Relaxed crystal structures

SrFeF6 (C2/m), relaxed in r2SCAN+U:
{"group": "C2/m", "cell": {"a": 6.141, "b": 6.724, "c": 5.198, "beta": 106.69}, "sites": [["Sr", "2a", 0, 0, 0], ["Fe", "2d", 0, 0.5, 0.5], ["F", "4i", 0.2218, 0, 0.5266], ["F", "8j", 0.0975, 0.3114, 0.7772]]}

BeFeF4 (I41/amd), relaxed in r2SCAN+U:
{"group": "I4_1/amd", "origin": 2, "cell": {"a": 6.554, "c": 5.816}, "sites": [["Fe", "4a", 0, 0.75, 0.125], ["Be", "4b", 0, 0.25, 0.375], ["F", "16h", 0, 0.0687, 0.2045]]}

BeFeF4 (I41/amd), relaxed in r2SCAN:
{"group": "I4_1/amd", "origin": 2, "cell": {"a": 6.538, "c": 5.801}, "sites": [["Fe", "4a", 0, 0.75, 0.125], ["Be", "4b", 0, 0.25, 0.375], ["F", "16h", 0, 0.0685, 0.204]]}

Na2Fe3F8 (R-3m), relaxed in r2SCAN+U:
{"group": "R-3m", "cell": {"a": 6.255, "c": 15.665}, "sites": [["Na", "6c", 0, 0, 0.1454], ["Fe", "9e", 0.5, 0, 0], ["F", "6c", 0, 0, 0.4015], ["F", "18h", 0.8154, 0.1846, 0.074]]}

FeSiF6 (P-1), relaxed in r2SCAN+U:
{"group": "P-1", "cell": {"a": 4.848, "b": 4.906, "c": 5.203, "alpha": 62.84, "beta": 62.4, "gamma": 61.06}, "sites": [["Fe", "1a", 0, 0, 0], ["Si", "1h", 0.5, 0.5, 0.5], ["F", "2i", 0.1579, 0.3939, 0.7274], ["F", "2i", 0.2755, 0.8336, 0.2822], ["F", "2i", 0.4029, 0.7195, 0.7211]]}

NaFe2F6 (P42nm), relaxed in r2SCAN+U:
{"group": "P4_2nm", "cell": {"a": 4.817, "c": 9.637}, "sites": [["Na", "2a", 0, 0, 0], ["Fe", "2a", 0, 0, 0.3313], ["Fe", "2a", 0, 0, 0.6662], ["F", "4c", 0.3191, 0.3191, 0.0095], ["F", "4c", 0.2965, 0.2965, 0.3118], ["F", "4c", 0.283, 0.283, 0.6759]]}

Na2Fe5F12 (P-1), relaxed in r2SCAN+U:
{"group": "P-1", "cell": {"a": 5.993, "b": 6.345, "c": 7.201, "alpha": 87.69, "beta": 79.07, "gamma": 69.86}, "sites": [["Na", "2i", 0.2902, 0.4127, 0.144], ["Fe", "1a", 0, 0, 0], ["Fe", "2i", 0.2858, 0.6842, 0.6431], ["Fe", "2i", 0.3192, 0.1744, 0.6727], ["F", "2i", 0.058, 0.0113, 0.6991], ["F", "2i", 0.0804, 0.4806, 0.676], ["F", "2i", 0.2359, 0.1616, 0.9646], ["F", "2i", 0.2865, 0.6833, 0.9233], ["F", "2i", 0.4257, 0.6449, 0.3638], ["F", "2i", 0.4449, 0.1478, 0.3689]]}
